Relaxed surfaces of AsRh2Si3Ir2 (P21/c)

Miller indices refer to the conventional cell with roughly a = 13.5 Å, b = 5.5 Å, c = 7.1 Å, beta = 118.7°. A slab's termination, or an adsorbate's site, needn't be the most stable one. Unless it was free, the lattice is the bulk crystal's, which may come from another functional.

A (100) slab (4 As, 8 Ir, 8 Rh and 12 Si atoms), relaxed in r2SCAN:
32
Lattice="5.5196 0 0 0 7.0608 0 0 0 25.1305" pbc="T T F"
As 4.534 2.321 7.364
As 3.745 5.852 7.364
Rh 0.023 0.25 8.365
Rh 2.737 3.781 8.365
Rh 2.838 0.842 8.608
Rh 5.442 4.372 8.608
Si 1.015 2.307 9.102
Si 1.745 5.837 9.102
Si 4.51 0.954 10.297
Si 3.77 4.485 10.297
Ir 2.741 2.439 11.097
Ir 0.019 5.97 11.097
Ir 5.503 2.955 11.264
Ir 2.776 6.486 11.264
Si 1.023 0.925 12.012
Si 1.737 4.455 12.012
Si 3.783 3.177 13.119
Si 4.497 6.708 13.119
Ir 2.743 1.147 13.867
Ir 0.016 4.677 13.867
Ir 5.501 1.663 14.033
Ir 2.778 5.194 14.033
Si 1.75 3.148 14.833
Si 1.01 6.679 14.833
Si 3.775 1.795 16.028
Si 4.505 5.326 16.028
Rh 0.078 3.261 16.523
Rh 2.682 6.791 16.523
Rh 5.496 0.322 16.765
Rh 2.783 3.852 16.765
As 1.775 1.781 17.767
As 0.985 5.312 17.767
